Relaxed structures from a DFT study of an O vacancy in a stack of monoclinic ZrO2(010) between TiN(001) electrodes

They can include metastable forms and reference structures, such as a clean host or a free molecule. Learned potentials proposed many of the starting structures, and made any amorphous part.

A periodic cell (N60O111Ti60Zr56, net moment 0.6 μB), relaxed in r2SCAN:
287
Lattice="10.6607 0 0 3.6445 10.1684 0 0.1102 0.0105 29.9772" pbc="T T T"
Ti 9.612 1.466 0.009
Ti 5.576 2.362 0.027
N 5.865 4.404 0.048
Ti 3.793 4.838 0.043
N 12.347 5.239 0.027
Ti 10.261 5.713 0.011
Ti 4.473 8.964 0.031
Ti 3.162 0.589 0.067
N 7.593 1.884 0.059
Ti 7.898 3.987 0.09
Ti 6.18 6.495 0.054
Ti 12.646 7.259 0.07
N 10.613 7.777 0.059
Ti 8.543 8.149 0.081
N 6.474 8.637 0.06
Ti 10.879 9.94 0.089
Ti 9.994 3.537 2.041
Ti 5.217 0.165 2.105
N 3.14 0.595 2.09
Ti 1.067 1.004 2.058
N 9.666 1.434 2.085
Ti 7.606 1.862 2.147
N 5.524 2.288 2.106
Ti 3.443 2.728 2.096
N 1.389 3.123 2.07
N 7.924 3.977 2.103
Ti 5.84 4.395 2.144
N 3.769 4.824 2.106
Ti 12.352 5.238 2.121
N 10.291 5.663 2.104
Ti 8.229 6.103 2.148
N 6.159 6.515 2.115
Ti 4.09 6.931 2.128
N 12.682 7.357 2.118
Ti 10.621 7.772 2.135
N 8.545 8.214 2.13
Ti 6.467 8.639 2.132
N 4.402 9.054 2.088
Ti 12.988 9.49 2.051
N 10.927 9.904 2.138
N 5.211 0.165 4.21
Ti 3.133 0.592 4.181
N 1.073 1.01 4.185
Ti 9.674 1.43 4.206
N 7.599 1.854 4.231
Ti 5.525 2.284 4.218
N 3.456 2.704 4.192
Ti 1.375 3.128 4.218
N 9.983 3.546 4.218
Ti 7.931 3.963 4.228
N 5.846 4.395 4.231
Ti 3.768 4.818 4.209
N 12.364 5.243 4.232
Ti 10.302 5.652 4.233
N 8.23 6.089 4.227
Ti 6.161 6.51 4.222
N 4.09 6.94 4.208
Ti 12.675 7.369 4.22
N 10.612 7.784 4.246
Ti 8.551 8.213 4.224
N 6.473 8.638 4.22
Ti 4.388 9.073 4.207
N 12.997 9.483 4.221
Ti 10.947 9.899 4.235
Ti 5.204 0.172 6.3
N 3.14 0.584 6.314
Ti 1.074 1.02 6.305
N 9.667 1.429 6.338
Ti 7.591 1.831 6.319
N 5.529 2.274 6.345
Ti 3.462 2.681 6.283
N 1.392 3.126 6.32
N 7.914 3.96 6.321
Ti 5.847 4.398 6.342
N 3.779 4.821 6.301
N 10.299 5.663 6.336
Ti 8.238 6.083 6.308
N 6.163 6.521 6.311
Ti 4.086 6.954 6.284
N 12.684 7.367 6.33
N 8.539 8.21 6.331
Ti 6.479 8.637 6.312
N 4.408 9.068 6.315
N 10.925 9.9 6.333
Ti 9.978 3.546 6.401
Ti 12.375 5.248 6.368
Ti 10.607 7.784 6.376
Ti 13.003 9.482 6.385
Ti 3.82 4.823 8.345
N 5.203 0.158 8.398
Ti 3.159 0.609 8.434
N 1.071 1.035 8.411
Ti 9.661 1.428 8.402
Ti 5.483 2.223 8.429
N 3.464 2.694 8.379
Ti 1.467 3.063 8.372
Ti 7.88 3.935 8.37
Ti 10.231 5.658 8.387
N 8.237 6.072 8.384
Ti 6.165 6.547 8.371
N 4.102 6.956 8.361
Ti 12.773 7.39 8.386
Ti 8.474 8.238 8.381
Ti 4.473 9.059 8.372
Ti 10.862 9.946 8.376
N 7.575 1.817 8.472
N 5.854 4.396 8.47
N 12.392 5.263 8.498
N 10.592 7.778 8.51
N 6.476 8.635 8.508
N 9.97 3.545 8.577
N 13.03 9.489 8.565
O 3.039 0.481 10.408
O 3.87 4.817 10.413
O 6.216 6.54 10.415
O 1.367 3.235 10.468
O 7.824 3.707 10.539
O 4.49 9.102 10.462
O 11.03 9.776 10.462
O 5.585 2.394 10.603
O 12.607 7.451 10.632
O 8.434 8.213 10.566
O 9.483 1.463 10.671
Zr 5.864 4.568 10.689
Zr 2.007 5.333 10.688
O 10.459 5.616 10.666
Zr 10.351 7.768 10.677
Zr 9.824 3.612 10.773
Zr 13.236 9.481 10.82
Zr 6.432 8.501 10.999
Zr 7.207 1.517 11.268
Zr 1.803 1.493 11.538
O 10.8 3.074 12.644
O 0.546 0.374 12.728
O 5.471 4.732 12.736
O 6.808 9.794 12.749
O 12.301 9.939 12.713
O 6.032 0.509 12.776
O 2.419 5.293 12.782
O 5.355 7.583 12.768
O 10.574 7.632 12.776
O 8.294 5.197 12.862
O 2.827 2.378 12.997
O 7.97 2.458 13.008
Zr 9.715 1.431 13.687
Zr 4.157 6.12 13.713
Zr 4.415 1.187 13.766
Zr 9.434 6.348 13.935
Zr 1.476 3.852 14.101
Zr 6.945 4.115 14.056
Zr 10.846 9.31 14.071
Zr 5.491 9.106 14.182
O 4.977 2.882 14.725
O 3.788 7.923 14.747
O 9.057 8.146 14.745
O 10.829 5.343 15.045
O 10.328 2.812 15.09
O 8.659 0.364 15.233
O 5.458 5.379 15.233
O 3.347 0.288 15.276
O 2.83 5.264 15.269
O 0.681 0.24 15.374
O 5.994 0.328 15.386
O 8.111 5.406 15.383
O 2.254 2.838 15.625
O 11.799 8.015 15.565
O 7.497 2.944 15.695
O 6.483 8.005 15.668
Zr 4.032 3.872 16.28
Zr 13.571 9.073 16.262
Zr 9.259 3.882 16.411
Zr 8.258 9.105 16.372
Zr 11.974 6.273 16.708
Zr 2.005 1.138 16.812
Zr 7.342 1.188 16.809
Zr 6.6 6.271 16.788
O 2.982 7.335 17.401
O 8.322 7.354 17.444
O 3.832 2.191 17.466
O 9.083 2.232 17.575
O 10.516 4.912 17.727
O 5.167 4.865 17.798
O 2.505 4.864 17.91
O 4.229 9.91 17.864
O 6.89 9.948 17.948
O 9.57 9.945 17.887
O 12.235 9.943 17.908
O 7.837 4.879 17.967
O 1.1 2.251 18.226
O 6.444 2.263 18.279
O 5.639 7.303 18.314
O 11.013 7.324 18.263
Zr 3.888 6.236 18.915
Zr 9.262 6.26 18.931
Zr 10.055 1.119 18.983
Zr 4.728 1.172 18.996
Zr 6.526 3.998 19.396
Zr 11.873 3.976 19.365
Zr 5.641 9.04 19.412
Zr 10.974 9.066 19.4
O 4.771 2.926 20.066
O 10.117 2.888 20.073
O 3.857 7.969 20.096
O 9.221 7.989 20.076
O 2.615 5.388 20.45
O 10.626 5.363 20.422
O 0.804 0.271 20.5
O 3.471 0.263 20.509
O 6.132 0.287 20.531
O 8.786 0.256 20.511
O 5.285 5.383 20.51
O 7.964 5.389 20.466
O 2.137 2.883 20.809
O 7.414 2.902 20.879
O 6.601 8.003 20.917
O 11.79 8.012 20.987
Zr 9.175 3.941 21.508
Zr 3.841 3.983 21.528
Zr 8.348 9.035 21.586
Zr 13.621 9.012 21.579
Zr 2.098 1.134 21.995
Zr 6.574 6.249 22.004
Zr 11.856 6.226 22
Zr 7.373 1.221 22.093
O 3.798 2.285 22.661
O 9.101 2.269 22.724
O 2.784 7.358 22.781
O 8.324 7.358 22.832
O 10.476 4.869 22.913
O 4.231 9.918 22.989
O 9.529 10.065 23.019
O 2.466 4.809 23.099
O 5.138 4.831 23.066
O 7.766 4.846 23.108
O 1.026 2.271 23.304
O 5.455 7.347 23.307
O 12.16 10.048 23.407
O 6.882 10.084 23.373
O 6.445 2.329 23.575
Zr 10.165 1.167 24.144
Zr 9.265 5.974 24.147
Zr 3.837 6.194 24.161
Zr 4.718 1.41 24.268
Zr 10.603 8.996 24.523
Zr 12.073 3.783 24.645
Zr 5.566 8.919 24.605
Zr 6.398 4.199 24.713
O 2.766 2.572 25.49
O 10.279 2.621 25.525
O 10.662 4.992 25.546
O 4.019 7.778 25.498
O 5.598 0.039 25.608
O 0.884 0.273 25.578
O 5.202 5.535 25.618
O 2.435 5.589 25.635
O 9.636 7.418 25.629
O 5.191 2.869 25.656
O 7.983 5.156 25.726
O 6.916 8.148 25.797
O 11.983 8.672 25.919
Zr 11.54 6.639 26.488
Zr 7.895 6.908 26.974
Zr 3.788 2.989 27.319
Zr 4.335 6.752 27.297
Zr 10.146 3.653 27.395
Zr 1.295 0.857 27.558
Zr 5.417 0.171 27.707
O 3.332 0.835 27.732
O 9.897 1.331 27.834
O 1.48 3.018 27.819
Zr 12.891 9.443 27.764
O 10.297 5.694 27.883
O 12.934 7.295 27.911
O 4.392 9.027 27.913
O 5.546 2.213 28.025
O 3.882 4.867 27.957
O 6.213 6.575 27.992
O 8.696 8.352 28.044
O 11.017 10.052 28.003
N 10.074 3.572 29.8
N 1.202 0.983 29.85
N 3.561 2.749 29.905
N 4.207 6.934 29.919
N 13.078 9.474 29.905
N 5.31 0.184 29.958
Ti 1.487 3.224 29.958
N 8.328 6.104 29.965

A periodic cell (N60O111Ti60Zr56, net moment 0.5 μB), relaxed in HSE06:
287
Lattice="10.6607 0 0 3.6445 10.1684 0 0.1102 0.0105 29.9772" pbc="T T T"
N 5.181 0.156 -0.002
Ti 5.577 2.36 0.048
Ti 1.38 3.226 0.026
Ti 10.254 5.678 0.041
N 8.217 6.064 0.022
Ti 3.169 0.587 0.12
Ti 9.597 1.448 0.052
N 7.589 1.86 0.089
Ti 7.899 3.981 0.135
N 5.864 4.387 0.061
Ti 3.802 4.816 0.073
N 12.348 5.209 0.063
Ti 6.174 6.453 0.075
Ti 12.621 7.221 0.116
N 10.602 7.753 0.084
Ti 8.552 8.091 0.104
N 6.456 8.616 0.092
Ti 4.485 8.909 0.063
Ti 10.851 9.928 0.114
Ti 9.985 3.496 2.037
Ti 12.968 9.492 2.046
Ti 5.222 0.144 2.111
N 3.138 0.571 2.11
Ti 1.059 0.969 2.094
N 9.657 1.41 2.107
N 5.519 2.27 2.114
Ti 3.44 2.704 2.127
N 1.386 3.097 2.089
N 7.92 3.956 2.125
N 3.763 4.804 2.121
Ti 12.345 5.22 2.147
N 10.287 5.638 2.121
N 6.156 6.49 2.123
N 12.675 7.341 2.134
N 8.541 8.193 2.136
N 4.393 9.031 2.096
Ti 7.599 1.84 2.175
Ti 5.841 4.371 2.161
Ti 8.221 6.086 2.181
Ti 4.09 6.915 2.158
Ti 10.612 7.747 2.158
Ti 6.473 8.614 2.153
N 10.922 9.879 2.155
N 5.204 0.147 4.213
Ti 3.12 0.58 4.17
N 1.069 0.988 4.19
Ti 9.677 1.41 4.199
N 7.593 1.837 4.232
Ti 5.517 2.277 4.227
N 3.45 2.687 4.199
Ti 1.364 3.115 4.23
N 9.979 3.525 4.227
Ti 7.936 3.938 4.229
N 5.839 4.375 4.236
Ti 3.753 4.794 4.217
N 12.359 5.221 4.24
N 8.224 6.067 4.238
Ti 6.15 6.476 4.226
N 4.086 6.915 4.217
Ti 12.663 7.349 4.205
Ti 8.553 8.189 4.222
N 6.468 8.616 4.219
Ti 4.363 9.054 4.219
N 12.991 9.461 4.224
Ti 10.304 5.617 4.251
N 10.605 7.763 4.253
Ti 10.961 9.884 4.251
Ti 5.2 0.148 6.284
N 3.133 0.562 6.31
Ti 1.064 0.999 6.277
N 9.659 1.408 6.326
Ti 7.58 1.805 6.295
N 5.525 2.254 6.341
Ti 3.464 2.653 6.266
N 1.387 3.106 6.318
N 7.907 3.942 6.309
Ti 5.85 4.396 6.346
N 3.778 4.801 6.295
N 10.294 5.648 6.324
Ti 8.239 6.07 6.289
N 6.157 6.506 6.305
Ti 4.08 6.94 6.259
N 12.674 7.345 6.319
N 8.534 8.193 6.324
Ti 6.483 8.607 6.305
N 4.4 9.048 6.311
N 10.914 9.88 6.326
Ti 9.966 3.543 6.423
Ti 12.373 5.242 6.369
Ti 10.588 7.763 6.369
Ti 12.982 9.443 6.408
Ti 1.478 3.014 8.345
Ti 3.825 4.813 8.324
N 4.091 6.941 8.338
Ti 4.474 9.044 8.35
Ti 10.851 9.948 8.35
N 5.191 0.142 8.378
Ti 3.159 0.585 8.423
N 1.062 1.019 8.37
Ti 9.646 1.411 8.368
N 7.574 1.802 8.448
Ti 5.474 2.206 8.401
N 3.459 2.674 8.36
Ti 7.87 3.907 8.352
Ti 10.216 5.63 8.365
N 8.237 6.053 8.363
Ti 6.155 6.53 8.352
Ti 12.783 7.379 8.373
Ti 8.447 8.233 8.361
N 5.848 4.379 8.46
N 12.389 5.24 8.487
N 10.582 7.765 8.496
N 6.464 8.623 8.498
N 13.021 9.477 8.547
N 9.973 3.518 8.55
O 2.983 0.465 10.386
O 1.38 3.208 10.441
O 3.872 4.809 10.386
O 6.195 6.537 10.391
O 11.002 9.764 10.445
O 7.84 3.719 10.529
O 8.415 8.198 10.539
O 4.456 9.07 10.455
O 9.465 1.448 10.649
O 5.614 2.39 10.587
O 10.464 5.597 10.646
O 12.579 7.431 10.606
Zr 9.844 3.58 10.704
Zr 5.867 4.558 10.661
Zr 2.012 5.321 10.658
Zr 10.326 7.742 10.65
Zr 13.198 9.462 10.748
Zr 6.408 8.497 10.979
Zr 7.216 1.507 11.271
Zr 1.83 1.504 11.585
O 10.838 3.08 12.622
O 5.498 4.74 12.725
O 6.808 9.827 12.745
O 12.304 9.971 12.685
O 0.579 0.421 12.774
O 6.046 0.539 12.797
O 2.449 5.297 12.766
O 5.374 7.601 12.769
O 10.543 7.662 12.759
O 8.285 5.252 12.907
O 2.872 2.398 13.006
O 7.986 2.483 12.984
Zr 9.711 1.469 13.657
Zr 4.188 6.123 13.708
Zr 4.434 1.205 13.787
Zr 9.458 6.37 13.955
Zr 1.501 3.87 14.097
Zr 6.968 4.15 14.058
Zr 10.876 9.327 14.065
Zr 5.522 9.113 14.188
O 4.995 2.888 14.753
O 3.84 7.923 14.762
O 9.127 8.148 14.796
O 10.871 5.365 15.032
O 10.34 2.834 15.07
O 8.699 0.376 15.219
O 5.497 5.389 15.223
O 3.387 0.296 15.289
O 2.869 5.261 15.253
O 0.743 0.213 15.417
O 6.038 0.328 15.394
O 8.15 5.414 15.409
O 11.855 8.032 15.545
O 2.273 2.849 15.62
O 7.54 2.952 15.677
O 6.542 8.012 15.652
Zr 4.045 3.88 16.279
Zr 13.601 9.083 16.256
Zr 9.279 3.884 16.411
Zr 8.286 9.118 16.382
Zr 11.989 6.305 16.712
Zr 2.029 1.159 16.823
Zr 7.369 1.211 16.806
Zr 6.624 6.292 16.791
O 2.98 7.363 17.415
O 3.83 2.223 17.49
O 8.313 7.383 17.476
O 9.092 2.254 17.585
O 10.523 4.941 17.719
O 5.174 4.893 17.793
O 2.506 4.905 17.907
O 4.244 9.944 17.889
O 9.583 9.979 17.895
O 12.249 9.976 17.908
O 7.845 4.906 17.972
O 6.909 9.979 17.955
O 1.102 2.279 18.218
O 11 7.356 18.23
O 6.445 2.291 18.259
O 5.636 7.332 18.29
Zr 3.91 6.256 18.905
Zr 9.279 6.278 18.924
Zr 10.078 1.147 18.987
Zr 4.751 1.201 18.999
Zr 6.541 4.012 19.398
Zr 11.888 3.997 19.361
Zr 5.663 9.06 19.407
Zr 10.993 9.088 19.392
O 4.808 2.937 20.088
O 10.151 2.908 20.083
O 3.91 7.976 20.106
O 9.269 7.998 20.092
O 2.64 5.399 20.441
O 10.649 5.379 20.403
O 0.838 0.279 20.504
O 3.502 0.28 20.522
O 6.166 0.292 20.533
O 8.821 0.265 20.521
O 5.306 5.391 20.504
O 7.981 5.401 20.463
O 2.165 2.906 20.798
O 7.45 2.91 20.857
O 6.638 8.018 20.891
O 11.857 8.015 20.927
Zr 3.849 4.006 21.523
Zr 9.183 3.965 21.497
Zr 13.655 9.018 21.548
Zr 8.373 9.042 21.571
Zr 2.11 1.179 22.002
Zr 6.579 6.287 22.003
Zr 11.864 6.262 21.988
Zr 7.39 1.252 22.103
O 3.786 2.332 22.682
O 9.101 2.308 22.723
O 2.765 7.405 22.79
O 8.286 7.385 22.828
O 10.464 4.927 22.889
O 4.207 9.966 22.991
O 9.522 10.091 23.025
O 2.459 4.859 23.088
O 5.127 4.876 23.066
O 7.756 4.877 23.094
O 1.027 2.307 23.313
O 5.433 7.383 23.293
O 6.857 10.146 23.389
O 6.431 2.364 23.542
O 12.13 10.135 23.487
Zr 9.255 6.012 24.131
Zr 10.163 1.226 24.158
Zr 4.745 1.411 24.245
Zr 3.825 6.235 24.159
Zr 12.056 3.839 24.637
Zr 5.491 8.983 24.574
Zr 10.609 9.04 24.561
Zr 6.359 4.232 24.691
O 2.724 2.692 25.531
O 10.271 2.659 25.542
O 10.63 5.034 25.528
O 4.035 7.787 25.513
O 5.616 0.075 25.626
O 0.85 0.303 25.597
O 5.182 2.872 25.635
O 5.155 5.537 25.617
O 2.399 5.656 25.618
O 9.621 7.44 25.632
O 7.906 5.277 25.67
O 6.878 8.31 25.783
O 11.96 8.66 25.957
Zr 11.511 6.645 26.511
Zr 7.786 7.023 26.881
Zr 3.775 2.977 27.326
Zr 4.295 6.733 27.313
Zr 10.192 3.634 27.441
Zr 1.289 0.818 27.622
Zr 5.402 0.16 27.747
O 3.322 0.838 27.727
Zr 12.871 9.431 27.825
O 9.905 1.298 27.861
O 1.49 2.962 27.892
O 10.404 5.631 27.931
O 12.92 7.286 27.933
O 5.523 2.194 28.043
O 3.866 4.848 27.977
O 6.186 6.593 27.988
O 4.368 9.007 27.95
O 10.993 10.023 28.035
O 8.661 8.329 28.063
N 10.079 3.543 29.826
N 1.204 0.937 29.885
N 3.556 2.725 29.948
N 4.201 6.913 29.944
N 13.066 9.45 29.934

A periodic cell (N60O111Ti60Zr56, net moment 0.4 μB), relaxed in HSE06:
287
Lattice="10.6607 0 0 3.6445 10.1684 0 0.1102 0.0105 29.9772" pbc="T T T"
Ti 5.577 2.358 0.045
Ti 1.377 3.224 0.023
Ti 10.254 5.678 0.04
N 8.216 6.063 0.02
Ti 3.168 0.587 0.118
Ti 9.595 1.446 0.05
N 7.588 1.859 0.087
Ti 7.898 3.98 0.133
N 5.863 4.385 0.059
Ti 3.801 4.814 0.072
N 12.346 5.207 0.062
Ti 6.172 6.452 0.073
Ti 12.62 7.221 0.113
N 10.601 7.752 0.082
Ti 8.551 8.089 0.102
N 6.455 8.614 0.09
Ti 4.484 8.907 0.061
Ti 10.85 9.924 0.113
Ti 9.985 3.495 2.036
Ti 12.968 9.491 2.044
Ti 5.22 0.142 2.11
N 3.137 0.57 2.108
Ti 1.057 0.969 2.091
N 9.656 1.409 2.105
N 5.518 2.269 2.112
Ti 3.438 2.701 2.123
N 1.384 3.095 2.087
N 7.919 3.955 2.123
N 3.762 4.803 2.119
Ti 12.344 5.218 2.146
N 10.286 5.636 2.119
N 6.155 6.489 2.12
N 12.673 7.34 2.132
N 8.539 8.191 2.134
N 4.392 9.03 2.094
Ti 7.598 1.839 2.174
Ti 5.839 4.369 2.159
Ti 8.22 6.085 2.179
Ti 4.089 6.914 2.156
Ti 10.611 7.746 2.157
Ti 6.471 8.614 2.15
N 10.92 9.878 2.153
N 5.202 0.145 4.211
Ti 3.119 0.578 4.167
N 1.068 0.986 4.188
Ti 9.676 1.408 4.198
N 7.592 1.835 4.23
Ti 5.516 2.276 4.226
N 3.448 2.685 4.197
Ti 1.363 3.113 4.23
N 9.978 3.524 4.224
Ti 7.934 3.937 4.226
N 5.838 4.373 4.234
Ti 3.753 4.793 4.214
N 12.358 5.219 4.238
Ti 10.303 5.616 4.248
N 8.223 6.066 4.236
Ti 6.148 6.475 4.225
N 4.085 6.914 4.214
Ti 12.663 7.348 4.204
Ti 8.551 8.187 4.221
N 6.467 8.614 4.217
Ti 4.362 9.052 4.217
N 12.99 9.46 4.222
Ti 10.96 9.882 4.248
N 10.604 7.762 4.251
Ti 5.199 0.146 6.282
N 3.132 0.561 6.308
Ti 1.064 0.999 6.275
N 9.658 1.407 6.324
Ti 7.579 1.804 6.292
N 5.524 2.253 6.339
Ti 3.462 2.652 6.264
N 1.386 3.104 6.316
N 7.906 3.941 6.307
Ti 5.849 4.394 6.344
N 3.776 4.8 6.293
N 10.293 5.646 6.322
Ti 8.238 6.068 6.287
N 6.156 6.504 6.303
Ti 4.079 6.938 6.258
N 12.673 7.343 6.317
N 8.533 8.191 6.322
Ti 6.482 8.607 6.303
N 4.399 9.047 6.308
N 10.913 9.878 6.324
Ti 9.965 3.542 6.42
Ti 12.371 5.238 6.366
Ti 10.587 7.761 6.367
Ti 12.981 9.443 6.406
Ti 1.477 3.012 8.342
Ti 3.825 4.811 8.322
Ti 6.153 6.529 8.35
N 4.089 6.939 8.336
Ti 4.473 9.045 8.348
Ti 10.851 9.947 8.348
N 5.19 0.14 8.375
Ti 3.158 0.584 8.422
N 1.061 1.018 8.369
Ti 9.644 1.407 8.367
N 7.572 1.8 8.445
Ti 5.473 2.205 8.399
N 3.458 2.672 8.358
Ti 7.867 3.906 8.35
Ti 10.214 5.63 8.363
N 8.236 6.051 8.361
Ti 12.783 7.379 8.37
Ti 8.445 8.232 8.359
N 9.971 3.517 8.548
N 5.847 4.378 8.459
N 12.388 5.24 8.485
N 10.58 7.764 8.495
N 6.463 8.621 8.496
N 13.02 9.475 8.546
O 2.983 0.463 10.385
O 1.379 3.207 10.439
O 3.87 4.807 10.384
O 6.194 6.535 10.389
O 11.001 9.762 10.443
O 7.838 3.717 10.527
O 8.414 8.196 10.536
O 4.455 9.07 10.453
O 9.464 1.447 10.647
O 5.612 2.388 10.586
O 10.462 5.596 10.644
O 12.578 7.429 10.603
Zr 10.325 7.741 10.648
Zr 9.842 3.579 10.701
Zr 5.866 4.557 10.66
Zr 2.01 5.319 10.657
Zr 13.197 9.461 10.746
Zr 6.406 8.496 10.977
Zr 7.214 1.506 11.27
Zr 1.828 1.503 11.583
O 10.837 3.079 12.62
O 5.497 4.739 12.723
O 6.808 9.825 12.743
O 12.304 9.969 12.683
O 0.579 0.42 12.773
O 6.045 0.537 12.795
O 2.448 5.295 12.764
O 5.372 7.599 12.768
O 10.542 7.66 12.757
O 8.283 5.25 12.905
O 2.871 2.396 13.003
O 7.984 2.482 12.982
Zr 9.71 1.468 13.655
Zr 4.186 6.122 13.706
Zr 4.432 1.204 13.786
Zr 9.457 6.368 13.953
Zr 1.499 3.869 14.095
Zr 6.967 4.149 14.056
Zr 10.875 9.325 14.064
Zr 5.52 9.111 14.187
O 4.993 2.886 14.751
O 3.838 7.921 14.76
O 9.125 8.146 14.794
O 10.87 5.364 15.03
O 10.339 2.833 15.068
O 8.697 0.374 15.217
O 5.496 5.388 15.221
O 3.386 0.295 15.287
O 2.868 5.26 15.252
O 0.741 0.211 15.415
O 6.036 0.327 15.392
O 8.148 5.412 15.407
O 11.854 8.03 15.543
O 2.272 2.847 15.618
O 7.539 2.95 15.675
O 6.54 8.01 15.651
Zr 4.044 3.878 16.277
Zr 13.599 9.082 16.254
Zr 9.278 3.882 16.409
Zr 8.284 9.117 16.38
Zr 11.988 6.303 16.71
Zr 2.027 1.158 16.821
Zr 7.368 1.209 16.804
Zr 6.623 6.291 16.79
O 2.978 7.362 17.413
O 3.828 2.222 17.489
O 8.311 7.382 17.475
O 9.09 2.252 17.583
O 10.522 4.939 17.716
O 5.173 4.892 17.791
O 2.505 4.904 17.905
O 4.242 9.942 17.887
O 9.581 9.977 17.893
O 12.247 9.974 17.906
O 7.843 4.904 17.97
O 6.907 9.977 17.953
O 1.1 2.277 18.215
O 10.999 7.355 18.228
O 6.443 2.29 18.256
O 5.634 7.33 18.288
Zr 3.908 6.254 18.902
Zr 9.277 6.276 18.922
Zr 10.077 1.145 18.985
Zr 4.749 1.199 18.997
Zr 6.539 4.011 19.396
Zr 11.887 3.995 19.359
Zr 5.662 9.059 19.405
Zr 10.991 9.087 19.39
O 4.807 2.935 20.087
O 10.15 2.906 20.081
O 3.908 7.975 20.104
O 9.268 7.996 20.09
O 2.639 5.397 20.439
O 10.648 5.377 20.401
O 0.836 0.277 20.502
O 3.5 0.279 20.52
O 6.164 0.291 20.531
O 8.82 0.263 20.518
O 5.305 5.389 20.501
O 7.98 5.399 20.461
O 2.164 2.904 20.795
O 7.448 2.908 20.855
O 6.636 8.016 20.889
O 11.856 8.014 20.925
Zr 3.848 4.004 21.521
Zr 9.181 3.963 21.495
Zr 13.654 9.017 21.546
Zr 8.371 9.04 21.568
Zr 2.109 1.177 22
Zr 6.577 6.285 22
Zr 11.864 6.26 21.986
Zr 7.389 1.249 22.1
O 3.785 2.33 22.68
O 9.099 2.305 22.721
O 2.763 7.404 22.788
O 8.285 7.383 22.826
O 10.462 4.926 22.887
O 4.206 9.965 22.989
O 9.521 10.088 23.023
O 2.459 4.858 23.087
O 5.126 4.875 23.063
O 7.755 4.875 23.092
O 1.026 2.307 23.311
O 5.431 7.382 23.291
O 6.856 10.144 23.387
O 6.43 2.362 23.54
O 12.128 10.132 23.483
Zr 9.253 6.01 24.129
Zr 10.162 1.224 24.155
Zr 4.743 1.409 24.243
Zr 3.824 6.233 24.157
Zr 12.054 3.838 24.635
Zr 5.49 8.981 24.572
Zr 10.608 9.039 24.559
Zr 6.358 4.229 24.689
O 2.722 2.691 25.529
O 10.269 2.657 25.54
O 10.629 5.031 25.528
O 4.034 7.785 25.511
O 5.616 0.073 25.625
O 0.85 0.301 25.596
O 5.181 2.87 25.633
O 5.153 5.534 25.614
O 2.397 5.655 25.615
O 9.621 7.438 25.629
O 7.904 5.274 25.668
O 6.878 8.309 25.78
O 11.96 8.659 25.954
Zr 11.51 6.644 26.509
Zr 7.784 7.021 26.879
Zr 3.774 2.976 27.325
Zr 4.294 6.731 27.312
Zr 10.192 3.632 27.438
Zr 1.288 0.817 27.62
Zr 5.401 0.157 27.744
O 3.321 0.837 27.725
Zr 12.87 9.43 27.823
O 9.903 1.297 27.858
O 1.488 2.962 27.889
O 10.403 5.63 27.93
O 12.919 7.285 27.931
O 4.367 9.006 27.948
O 5.523 2.192 28.041
O 3.863 4.847 27.974
O 6.184 6.592 27.986
O 10.991 10.019 28.034
O 8.66 8.327 28.061
N 10.077 3.542 29.827
N 1.203 0.936 29.882
N 3.555 2.724 29.944
N 4.2 6.912 29.941
N 13.065 9.449 29.932
N 5.29 0.165 29.973
